Relaxed surfaces of BiLu2Mo2Ga3O12 (I41/acd)

Miller indices refer to the conventional cell with roughly a = 12.5 Å, c = 12.5 Å. A slab's termination, or an adsorbate's site, needn't be the most stable one. Unless it was free, the lattice is the bulk crystal's, which may come from another functional.

A (001) slab (8 Bi, 24 Ga, 16 Lu, 16 Mo and 96 O atoms), relaxed in r2SCAN+U with the first 60 atoms held:
160
Lattice="12.4848 0 0 0 12.4848 0 0 0 27.8678" pbc="T T F"
O 3.438 1.16 12
O 9.047 5.082 12
O 2.805 7.403 12
O 9.68 11.325 12
O 7.432 2.31 12.342
O 5.053 3.932 12.342
O 11.296 8.553 12.342
O 1.189 10.175 12.342
Lu 1.566 0 12.755
Ga 4.666 0 12.755
Lu 7.809 0 12.755
Ga 10.908 0 12.755
Mo 3.121 3.121 12.755
Mo 9.364 3.121 12.755
Ga 1.577 6.242 12.755
Lu 4.676 6.242 12.755
Ga 7.819 6.242 12.755
Lu 10.918 6.242 12.755
Mo 3.121 9.364 12.755
Mo 9.364 9.364 12.755
O 1.189 2.31 13.168
O 11.296 3.932 13.168
O 5.053 8.553 13.168
O 7.432 10.175 13.168
O 9.68 1.16 13.51
O 2.805 5.082 13.51
O 9.047 7.403 13.51
O 3.438 11.325 13.51
O 5.916 0.687 13.934
O 6.569 5.556 13.934
O 0.326 6.929 13.934
O 12.158 11.798 13.934
Ga 0 3.121 14.333
Bi 6.242 3.121 14.333
Bi 0 9.364 14.333
Ga 6.242 9.364 14.333
O 3.808 2.795 14.733
O 8.677 3.448 14.733
O 2.435 9.037 14.733
O 10.05 9.69 14.733
O 1.961 0.317 15.157
O 10.524 5.926 15.157
O 4.281 6.559 15.157
O 8.203 12.168 15.157
O 11.674 1.932 15.499
O 0.811 4.31 15.499
O 7.053 8.174 15.499
O 5.431 10.553 15.499
Mo 0 0 15.912
Mo 6.242 0 15.912
Ga 3.121 1.545 15.912
Lu 9.364 1.555 15.912
Lu 3.121 4.688 15.912
Ga 9.364 4.698 15.912
Mo 0 6.242 15.912
Mo 6.242 6.242 15.912
Ga 3.121 7.787 15.912
Lu 9.364 7.797 15.912
Lu 3.121 10.93 15.912
Ga 9.364 10.94 15.912
Ga 0.027 3.124 7.701
Ga 6.269 9.361 7.701
O 6.733 0.798 7.889
O 0.491 11.687 7.889
Bi 6.478 2.906 8.077
Bi 0.235 9.579 8.077
O 8.635 2.861 8.503
O 3.834 3.32 8.492
O 10.077 9.165 8.492
O 2.393 9.624 8.503
O 2.032 6.008 8.951
O 8.275 6.477 8.951
O 10.507 0.234 9.156
O 0.809 1.901 9.199
O 11.646 4.324 9.172
O 5.404 8.161 9.172
O 7.052 10.583 9.199
O 4.264 12.251 9.156
Mo 6.223 0.015 9.523
Ga 3.189 4.673 9.512
Ga 9.431 7.812 9.512
Mo 12.466 12.47 9.523
Ga 9.288 1.541 9.604
Mo 0.062 6.189 9.616
Mo 6.305 6.296 9.616
Ga 3.045 10.944 9.604
Lu 3.126 1.659 9.722
Lu 9.369 10.826 9.722
Lu 9.367 4.685 9.764
Lu 3.124 7.8 9.764
O 5.593 1.979 9.955
O 7.008 4.319 9.97
O 0.766 8.166 9.97
O 11.835 10.506 9.955
O 4.335 5.916 10.343
O 10.578 6.568 10.343
O 8.095 0.314 10.37
O 1.852 12.17 10.37
O 10.049 2.748 10.81
O 2.408 3.515 10.815
O 8.65 8.969 10.815
O 3.807 9.737 10.81
Bi 12.478 3.074 11.046
Bi 6.236 9.411 11.046
Ga 6.265 3.168 11.199
Ga 0.023 9.317 11.199
O 12.152 0.656 11.533
O 5.91 11.829 11.533
O 0.306 5.639 11.551
O 6.548 6.845 11.551
O 7.007 1.932 16.286
O 5.467 4.289 16.32
O 11.709 8.196 16.32
O 0.764 10.553 16.286
O 4.251 0.277 16.633
O 10.494 12.208 16.633
O 8.241 5.975 16.68
O 1.999 6.51 16.68
O 2.52 2.8 17.132
O 10.038 3.453 17.115
O 3.795 9.032 17.115
O 8.763 9.685 17.132
Ga 6.228 3.087 17.559
Ga 12.47 9.398 17.559
Bi 0.012 3.177 17.718
Bi 6.255 9.308 17.718
O 12.131 5.46 17.835
O 5.888 7.024 17.835
O 0.289 0.608 17.93
O 6.531 11.877 17.93
O 8.919 1.265 18.251
O 2.677 11.219 18.251
O 3.705 4.923 18.391
O 9.948 7.562 18.391
O 7.568 3.868 18.51
O 1.325 8.616 18.51
O 5.017 2.212 18.617
O 11.26 10.273 18.617
Lu 10.778 0.044 18.768
Lu 4.535 12.441 18.768
Mo 3.151 3.065 19.013
Mo 9.387 3.239 18.994
Lu 7.787 6.208 18.979
Lu 1.545 6.277 18.979
Mo 3.145 9.246 18.994
Mo 9.393 9.42 19.013
Ga 7.726 0.107 19.164
Ga 4.814 6.21 19.19
Ga 11.057 6.275 19.19
Ga 1.484 12.378 19.164
O 11.028 2.26 19.352
O 1.463 3.917 19.358
O 7.706 8.568 19.358
O 4.786 10.225 19.352
O 2.823 1.159 19.572
O 9.679 5.07 19.628
O 3.437 7.415 19.628
O 9.065 11.325 19.572
O 6.191 5.801 20.222
O 12.433 6.683 20.222

A (110) slab (8 Bi, 24 Ga, 16 Lu, 16 Mo and 96 O atoms, net moment 2 μB), relaxed in r2SCAN+U:
160
Lattice="10.8536 0 0 -3.5076 10.2712 0 0 0 32.8961" pbc="T T F"
O -0.405 6.908 7.248
O 6.551 2.282 7.625
O 0.408 4.137 7.589
Mo -0.928 5.262 7.798
Mo 5.866 0.563 7.865
O 6.425 8.213 8.117
Ga 6.02 3.881 8.427
O 3.019 9.049 8.372
O 9.968 1.154 8.525
Ga 6.507 6.423 8.485
O 8.47 6.474 8.8
O 4.191 3.519 8.859
Lu -0.967 8.212 8.891
O 4.277 0.365 9.026
Lu 2.647 1.977 9.024
Bi 5.447 9.718 9.164
O 9.323 4.199 9.42
O -1.754 10.198 9.352
Ga 9.966 2.498 9.723
O 3.197 6.131 9.775
Ga 2.766 7.923 9.811
Bi 1.193 5.231 9.987
O 0.871 7.647 10.023
O 0.954 2.788 10.154
O 6.646 3.804 10.332
O 6.055 6.36 10.412
Lu 4.574 4.596 10.829
Ga 4.528 0.621 10.881
Lu 8.153 5.673 10.87
O -1.744 7.949 10.947
Ga -2.5 9.652 10.934
O 3.483 2.117 10.99
O 6.526 9.46 11.204
O 9.044 1.909 11.274
O 3.677 8.57 11.274
O 6.25 0.934 11.393
O -0.476 5.607 11.737
O 2.412 4.558 11.825
Mo 7.27 2.517 11.882
Mo 0.056 7.662 12.027
Mo 5.506 7.714 11.956
Mo 1.79 2.555 12.115
O 0.663 9.661 12.188
O 1.23 0.539 12.347
O 8.171 4.233 12.668
O 5.523 3.326 12.768
O 4.576 5.97 12.758
O 7.291 6.872 12.831
Lu 9.91 0.628 13.098
Ga -0.885 4.442 13.122
Lu 2.844 9.617 13.066
O 0.04 2.858 13.242
Ga 2.784 5.802 13.154
O 1.81 7.362 13.174
O 7.764 1.313 13.574
O 5.036 9.004 13.609
O 2.731 2.42 14.004
O -0.806 7.79 13.959
Ga 4.581 2.543 14.177
Bi 6.356 5.157 14.19
Ga 8.217 7.675 14.219
Bi -0.813 10.261 14.286
O 5.013 0.773 14.477
O -3.086 9.44 14.53
O -0.395 5.054 14.797
O 2.259 5.182 14.812
O 2.787 8.719 15.242
O 9.968 1.471 15.27
Ga 8.171 1.899 15.285
Lu 0.911 3.195 15.35
Lu 0.969 7.046 15.322
Ga 4.596 8.346 15.285
O 5.001 3.648 15.606
O 7.752 6.572 15.636
O 7.753 3.643 15.699
O 5.022 6.585 15.672
O 1.734 1.143 16.19
O 0.156 9.072 16.187
Mo 3.658 5.116 16.397
Mo 9.098 5.11 16.417
Mo 1.905 10.252 16.424
Mo 7.34 10.225 16.463
O 7.164 1.147 16.656
O 5.586 9.055 16.687
O 2.32 3.646 17.12
O -0.407 6.588 17.124
O -0.421 3.634 17.209
O 2.337 6.582 17.198
Lu 6.356 3.21 17.471
Lu 6.396 7.019 17.518
O 4.565 1.539 17.642
Ga 2.749 1.907 17.552
Ga -0.846 8.327 17.566
O -2.666 8.666 17.675
O 5.053 5.071 17.983
O 7.712 5.164 18.014
O 2.358 9.441 18.34
O 10.418 0.773 18.389
Ga 2.799 7.671 18.622
Bi 4.611 10.262 18.56
Ga -0.864 2.553 18.655
Bi 0.952 5.117 18.656
O 8.145 2.423 18.841
O 4.63 7.781 18.904
O 2.29 1.276 19.23
O -0.376 9.029 19.22
O 5.631 3.04 19.641
Ga 4.552 4.539 19.682
Ga 8.23 5.708 19.698
O 7.122 7.179 19.717
Lu 4.441 0.605 19.783
Lu -2.526 9.719 19.81
O -0.85 6.022 20.038
O 1.899 6.875 20.027
O -0.018 3.384 20.072
O 2.774 4.278 20.073
O 6.624 0.652 20.513
O 6.041 9.573 20.639
Mo 7.242 2.613 20.736
Mo 5.526 7.635 20.808
Mo 1.815 2.55 20.91
Mo 0.102 7.729 20.85
O 7.946 4.45 21.022
O 4.86 5.764 21.019
O 0.778 0.845 21.519
O 3.718 1.833 21.489
O -1.745 8.493 21.503
O 1.155 9.426 21.62
O 8.697 1.874 21.806
O 3.845 8.105 21.846
Lu 2.717 5.676 21.905
Ga 2.944 9.748 21.946
Ga 9.927 0.544 21.998
Lu -0.795 4.664 21.982
O 1.332 3.937 22.436
O 0.629 6.414 22.407
O 6.356 2.788 22.582
O 6.392 7.784 22.705
Ga 4.545 2.465 23.008
Ga -2.605 7.869 22.999
O 8.723 6.096 23.24
O 3.93 4.19 23.401
Bi 6.791 5.077 23.556
Bi 0.002 9.775 23.638
O 3.588 10.181 23.584
O -1.047 3.354 23.709
O 9.629 0.256 23.859
Lu 7.979 2.023 23.92
Lu 4.665 8.275 23.89
O 2.98 6.643 23.983
O 4.493 1.224 24.325
Ga 0.68 3.814 24.295
Ga 0.989 6.478 24.316
O -2.351 9.031 24.434
O 0.792 8.22 24.78
Mo 0.451 0.536 24.868
O 7.194 3.686 24.991
Mo 3.966 5.258 25.041
O 1.228 2.234 25.107
O 5.359 6.552 25.141

A (001) slab (8 Bi, 24 Ga, 16 Lu, 16 Mo and 96 O atoms), relaxed in r2SCAN+U with the first 64 atoms held:
160
Lattice="12.4848 0 0 0 12.4848 0 0 0 27.4682" pbc="T T F"
O 3.438 1.16 11.6
O 9.047 5.082 11.6
O 2.805 7.403 11.6
O 9.68 11.325 11.6
O 7.432 2.31 11.942
O 5.053 3.932 11.942
O 11.296 8.553 11.942
O 1.189 10.175 11.942
Lu 1.566 0 12.355
Ga 4.666 0 12.355
Lu 7.809 0 12.355
Ga 10.908 0 12.355
Mo 3.121 3.121 12.355
Mo 9.364 3.121 12.355
Ga 1.577 6.242 12.355
Lu 4.676 6.242 12.355
Ga 7.819 6.242 12.355
Lu 10.918 6.242 12.355
Mo 3.121 9.364 12.355
Mo 9.364 9.364 12.355
O 1.189 2.31 12.768
O 11.296 3.932 12.768
O 5.053 8.553 12.768
O 7.432 10.175 12.768
O 9.68 1.16 13.11
O 2.805 5.082 13.11
O 9.047 7.403 13.11
O 3.438 11.325 13.11
O 5.916 0.687 13.534
O 6.569 5.556 13.534
O 0.326 6.929 13.534
O 12.158 11.798 13.534
Ga 0 3.121 13.934
Bi 6.242 3.121 13.934
Bi 0 9.364 13.934
Ga 6.242 9.364 13.934
O 3.808 2.795 14.333
O 8.677 3.448 14.333
O 2.435 9.037 14.333
O 10.05 9.69 14.333
O 1.961 0.317 14.757
O 10.524 5.926 14.757
O 4.281 6.559 14.757
O 8.203 12.168 14.757
O 11.674 1.932 15.099
O 0.811 4.31 15.099
O 7.053 8.174 15.099
O 5.431 10.553 15.099
Mo 0 0 15.512
Mo 6.242 0 15.512
Ga 3.121 1.545 15.512
Lu 9.364 1.555 15.512
Lu 3.121 4.688 15.512
Ga 9.364 4.698 15.512
Mo 0 6.242 15.512
Mo 6.242 6.242 15.512
Ga 3.121 7.787 15.512
Lu 9.364 7.797 15.512
Lu 3.121 10.93 15.512
Ga 9.364 10.94 15.512
O 7.053 1.932 15.925
O 5.431 4.31 15.925
O 11.674 8.174 15.925
O 0.811 10.553 15.925
Ga 0 3.121 7.297
Ga 6.242 9.364 7.297
Bi 6.242 3.121 7.727
Bi 0 9.364 7.727
O 8.583 2.881 8.101
O 3.902 3.361 8.101
O 10.144 9.123 8.101
O 2.341 9.604 8.101
O 10.452 0.225 8.563
O 2.032 6.017 8.563
O 8.275 6.468 8.563
O 4.21 12.259 8.563
O 0.811 1.908 8.766
O 11.674 4.335 8.766
O 5.432 8.15 8.766
O 7.053 10.577 8.766
Ga 9.293 1.549 9.14
Ga 3.191 4.694 9.14
Ga 9.434 7.791 9.14
Ga 3.051 10.936 9.14
Mo 12.428 0.023 9.195
Mo 0.057 6.22 9.195
Mo 6.299 6.265 9.195
Mo 6.185 12.462 9.195
Lu 3.142 1.599 9.345
Lu 9.343 4.643 9.345
Lu 3.1 7.841 9.345
Lu 9.385 10.886 9.345
O 5.49 1.949 9.631
O 6.995 4.294 9.631
O 0.753 8.191 9.631
O 11.732 10.536 9.631
O 8.145 0.313 9.952
O 4.34 5.929 9.952
O 10.582 6.556 9.952
O 1.902 12.171 9.952
O 10.072 2.731 10.398
O 2.413 3.511 10.398
O 8.655 8.973 10.398
O 3.829 9.754 10.398
Bi 0 3.121 10.626
Bi 6.242 9.364 10.626
Ga 6.242 3.121 10.821
Ga 0 9.364 10.821
O 12.174 0.61 11.137
O 0.311 5.632 11.137
O 6.554 6.853 11.137
O 5.931 11.874 11.137
O 4.269 0.273 16.23
O 8.216 5.969 16.23
O 1.974 6.516 16.23
O 10.511 12.211 16.23
O 2.49 2.811 16.699
O 9.995 3.432 16.699
O 3.753 9.053 16.699
O 8.732 9.674 16.699
Ga 6.242 3.121 17.166
Ga 0 9.364 17.166
O 0.371 0.718 17.354
Bi 0 3.121 17.371
O 12.113 5.525 17.354
O 5.871 6.96 17.354
Bi 6.242 9.364 17.371
O 6.614 11.767 17.354
O 8.861 1.284 17.941
O 3.624 4.958 17.941
O 9.867 7.527 17.941
O 2.618 11.201 17.941
O 4.928 2.315 18.092
O 7.556 3.927 18.092
O 1.314 8.558 18.092
O 11.171 10.169 18.092
Lu 4.706 0.054 18.568
Mo 3.117 3.052 18.585
Mo 9.368 3.191 18.585
Lu 7.778 6.189 18.568
Lu 1.536 6.296 18.568
Mo 3.125 9.294 18.585
Mo 9.359 9.433 18.585
Lu 10.949 12.431 18.568
Ga 7.722 0.034 18.756
Ga 4.763 6.208 18.756
Ga 11.005 6.277 18.756
Ga 1.48 12.45 18.756
O 11.071 2.321 18.924
O 1.414 3.921 18.924
O 7.657 8.564 18.924
O 4.828 10.164 18.924
O 2.823 1.188 19.19
O 9.662 5.055 19.19
O 3.419 7.43 19.19
O 9.066 11.297 19.19
O 6.338 0.412 19.778
O 6.147 5.831 19.778
O 12.389 6.654 19.778
O 0.096 12.073 19.778

A (100) slab (8 Bi, 24 Ga, 16 Lu, 16 Mo and 96 O atoms, net moment 4 μB), relaxed in r2SCAN+U with the first 64 atoms held:
160
Lattice="12.4848 0 0 0 12.6278 0 0 0 27.3465" pbc="T T F"
O 3.932 2.744 11.484
O 8.553 3.57 11.484
O 2.31 9.058 11.484
O 10.175 9.884 11.484
O 1.932 0.413 11.862
O 10.553 5.901 11.862
O 4.31 6.727 11.862
O 8.174 12.215 11.862
O 11.798 1.978 12.347
O 0.687 4.336 12.347
O 6.929 8.292 12.347
O 5.556 10.65 12.347
Mo 0 0 12.673
Mo 6.242 0 12.673
Ga 3.121 1.578 12.673
Bi 9.364 1.578 12.673
Bi 3.121 4.735 12.673
Ga 9.364 4.735 12.673
Mo 0 6.314 12.673
Mo 6.242 6.314 12.673
Ga 3.121 7.892 12.673
Bi 9.364 7.892 12.673
Bi 3.121 11.049 12.673
Ga 9.364 11.049 12.673
O 6.929 1.978 13
O 5.556 4.336 13
O 11.798 8.292 13
O 0.687 10.65 13
O 4.31 0.413 13.484
O 8.174 5.901 13.484
O 1.932 6.727 13.484
O 10.553 12.215 13.484
O 2.31 2.744 13.862
O 10.175 3.57 13.862
O 3.932 9.058 13.862
O 8.553 9.884 13.862
Lu 0 3.157 14.24
Ga 6.242 3.157 14.25
Ga 0 9.471 14.25
Lu 6.242 9.471 14.24
O 0.317 0.755 14.634
O 12.168 5.559 14.634
O 5.926 7.069 14.634
O 6.559 11.873 14.634
O 9.037 1.179 15.108
O 3.448 5.135 15.108
O 9.69 7.493 15.108
O 2.795 11.449 15.108
O 5.082 2.402 15.478
O 7.403 3.912 15.478
O 1.16 8.716 15.478
O 11.325 10.226 15.478
Ga 1.545 0 15.794
Lu 4.688 0 15.794
Ga 7.787 0 15.794
Lu 10.93 0 15.794
Mo 3.121 3.157 15.794
Mo 9.364 3.157 15.794
Lu 1.555 6.314 15.794
Ga 4.698 6.314 15.794
Lu 7.797 6.314 15.794
Ga 10.94 6.314 15.794
Mo 3.121 9.471 15.794
Mo 9.364 9.471 15.794
Ga 6.242 3.157 7.724
Ga 0 9.471 7.724
O 10.265 2.906 7.853
O 2.22 3.408 7.853
O 8.462 9.22 7.853
O 4.023 9.722 7.853
Lu 0 3.157 8.26
Lu 6.242 9.471 8.26
O 12.314 0.876 8.482
O 0.171 5.438 8.482
O 6.413 7.19 8.482
O 6.072 11.752 8.482
O 3.433 1.159 9.068
O 9.052 5.155 9.068
O 2.81 7.473 9.068
O 9.675 11.469 9.068
O 7.482 2.457 9.203
O 5.003 3.857 9.203
O 11.245 8.771 9.203
O 1.24 10.171 9.203
Mo 3.112 3.141 9.378
Mo 9.373 3.173 9.378
Mo 3.13 9.455 9.378
Mo 9.354 9.487 9.378
Ga 10.995 0.069 9.47
Ga 1.489 6.245 9.47
Ga 7.732 6.383 9.47
Ga 4.753 12.559 9.47
Lu 1.545 0.078 9.692
Lu 10.939 6.236 9.692
Lu 4.697 6.392 9.692
Lu 7.788 12.549 9.692
O 1.231 2.452 10.028
O 11.254 3.861 10.028
O 5.011 8.766 10.028
O 7.473 10.175 10.028
O 9.69 1.278 10.147
O 2.794 5.036 10.147
O 9.037 7.592 10.147
O 3.448 11.349 10.147
O 5.923 0.749 10.709
O 6.562 5.565 10.709
O 0.319 7.063 10.709
O 12.165 11.879 10.709
Lu 6.242 3.157 11.037
Lu 0 9.471 11.037
Ga 0 3.157 11.177
Ga 6.242 9.471 11.177
O 11.323 2.421 16.097
O 1.161 3.893 16.097
O 7.404 8.735 16.097
O 5.081 10.207 16.097
O 2.823 1.173 16.518
O 9.662 5.141 16.518
O 3.419 7.486 16.518
O 9.065 11.455 16.518
O 6.57 0.768 16.936
O 5.915 5.546 16.936
O 12.157 7.082 16.936
O 0.327 11.86 16.936
Ga 0 3.157 17.386
Ga 6.242 9.471 17.386
Lu 6.242 3.157 17.454
Lu 0 9.471 17.454
O 8.576 2.796 17.693
O 3.908 3.518 17.693
O 10.151 9.11 17.693
O 2.334 9.831 17.693
O 10.62 0.433 18.105
O 1.865 5.881 18.105
O 8.108 6.747 18.105
O 4.377 12.194 18.105
O 0.701 1.817 18.407
O 11.783 4.497 18.407
O 5.541 8.13 18.407
O 6.944 10.811 18.407
Mo 6.381 0.059 18.812
Bi 3.238 1.616 18.813
Bi 9.247 4.698 18.813
Mo 6.104 6.255 18.812
Mo 12.346 6.373 18.812
Bi 3.004 7.93 18.813
Bi 9.48 11.012 18.813
Mo 0.139 12.569 18.812
Ga 9.505 1.695 19.056
O 5.487 1.789 19.067
O 6.998 4.525 19.067
Ga 2.98 4.619 19.056
Ga 9.222 8.009 19.056
O 0.755 8.103 19.067
O 11.73 10.839 19.067
Ga 3.263 10.933 19.056
O 8.128 0.432 19.477
O 4.357 5.882 19.477
O 10.6 6.746 19.477
O 1.885 12.195 19.477

A (101) slab (8 Bi, 24 Ga, 16 Lu, 16 Mo and 96 O atoms), relaxed in r2SCAN+U with the first 93 atoms held:
160
Lattice="10.8536 0 0 3.673 10.2132 0 0 0 33.7968" pbc="T T F"
O 5.912 8.371 11.844
O 7.597 2.517 12.059
O 4.865 2.581 12.1
Bi 6.221 0.558 12.613
Lu 6.245 4.391 12.618
Ga 2.631 5.665 12.613
O 4.459 5.959 12.64
O 11.714 9.075 12.565
Ga 13.514 9.501 12.625
O 10.292 3.82 12.821
O 2.123 1.105 12.86
O 2.17 3.887 12.856
O 10.319 1.043 12.967
O 7.093 6.405 13.417
O 8.953 8.656 13.437
Mo 3.508 2.466 13.723
Mo 8.934 2.466 13.723
Mo 5.344 7.573 13.723
Mo 10.771 7.573 13.723
O 12.589 6.489 14.01
O 3.595 8.74 14.029
O 7.549 3.889 14.479
O 4.845 1.045 14.59
O 7.577 1.112 14.626
O 4.893 3.827 14.587
Lu 0.77 0.541 14.829
Bi 11.648 4.374 14.833
Ga 8.028 5.644 14.822
O 6.229 9.186 14.807
Ga 8.057 9.48 14.833
O 9.827 6.07 14.882
O 2.15 2.351 15.346
O 10.272 2.415 15.387
O 4.776 6.774 15.602
O 11.277 8.316 15.649
Lu 6.197 2.456 15.943
Ga 4.414 4.992 15.943
Lu 13.46 7.563 15.943
Ga 11.678 10.098 15.943
O 13.49 9.872 16.237
O 2.615 5.255 16.283
O 7.666 6.229 16.539
O 8.53 8.821 16.498
O 1.568 0.263 17.004
Ga 2.578 1.812 17.064
Ga 9.811 3.083 17.053
O 10.707 4.704 17.079
Lu 9.835 6.915 17.057
Bi 6.221 8.189 17.053
O 6.995 0.703 17.26
O 7.983 3.251 17.295
O 5.349 4.147 17.299
O 4.391 1.669 17.406
O 12.018 7.031 17.857
O 3.912 8.02 17.876
Mo 7.098 4.99 18.162
Mo 12.525 4.99 18.162
Mo 8.934 10.097 18.162
Mo 14.361 10.097 18.162
O 10.284 1.961 18.449
O 2.178 2.949 18.468
O 9.805 8.312 18.918
O 8.847 5.833 19.026
O 6.213 6.73 19.029
O 7.201 9.277 19.065
O 3.489 5.277 19.246
Bi 7.975 1.791 19.272
Lu 4.36 3.066 19.268
Ga 4.384 6.898 19.272
Ga 11.618 8.168 19.261
O 12.628 9.718 19.321
O 5.666 1.16 19.826
O 6.53 3.752 19.785
O 11.581 4.726 20.041
O 0.705 0.109 20.088
Lu 11.589 2.418 20.382
Ga 9.781 4.989 20.382
Lu 7.999 7.524 20.382
Ga 6.191 10.096 20.382
O 2.918 1.665 20.676
O 9.42 3.206 20.722
O 3.924 7.566 20.937
O 12.046 7.63 20.979
O 4.368 3.911 21.443
Ga 6.138 0.5 21.492
O 7.967 0.794 21.518
Ga 6.168 4.337 21.503
Bi 2.548 5.607 21.492
Lu 13.426 9.439 21.496
O 9.303 6.154 21.738
O 6.619 8.868 21.699
O 9.351 8.936 21.734
O 6.646 6.091 21.845
O 0.544 1.142 7.721
O 12.159 3.724 7.82
Bi 10.118 3.031 8.02
Ga 6.813 8.232 8.109
Ga 9.562 7.042 8.24
O 7.171 10.053 8.247
O 9.084 5.273 8.281
Lu 2.475 1.834 8.429
O 4.874 8.428 8.588
O 11.463 6.891 8.661
O 4.662 2.018 9.011
O 7.782 3.003 9.017
Mo 3.756 10.1 9.22
Mo 5.246 0.063 9.32
Mo 7.345 4.941 9.325
Mo 12.414 5.126 9.302
O 6.83 7.046 9.712
O 9.417 8.211 9.762
O 9.957 1.66 10.015
O 2.575 3.351 10.141
O 1.61 0.792 10.231
O 10.878 4.172 10.205
O 7.207 0.221 10.282
Bi 4.673 7.086 10.331
Ga 8.118 1.84 10.358
Ga 4.418 3.184 10.391
O 5.511 4.661 10.415
Lu 11.578 8.09 10.513
O 13.852 8.911 10.868
O 12.866 6.32 11.005
O 8.045 5.24 11.231
O 8.063 9.942 11.165
Lu 11.672 2.504 11.542
Ga 9.856 5.013 11.492
Lu 8.1 7.576 11.512
Ga 6.278 10.159 11.538
O 10.222 6.787 11.836
O 10.648 1.206 22.332
O 1.527 3.517 22.434
Mo 3.414 2.444 22.692
Mo 8.885 2.388 22.676
Mo 5.362 7.513 22.651
Mo 10.633 7.563 22.651
O 5.188 1.299 22.84
O 7.145 3.526 22.798
O 4.044 6.171 23.282
O 11.931 8.869 23.299
O 3.926 8.923 23.415
Ga 0.928 0.393 23.496
Ga 11.289 4.464 23.535
O 11.967 6.146 23.567
O 9.605 4.099 23.83
Lu 7.853 5.649 23.769
O 2.535 0.911 23.896
Bi 8.17 9.432 23.988
O 9.351 7.444 24.061
O 6.548 7.456 24.101
O 8.224 1.567 24.447
O 4.162 3.3 24.421
Lu 6.2 2.474 24.51
Lu 13.453 7.502 24.778
Ga 4.56 5.055 24.918
Ga 11.577 10.025 24.928
O 6.388 4.681 25.032
O 6.068 0.165 25.129
O 3.521 6.074 25.925
O 12.629 9.009 25.914
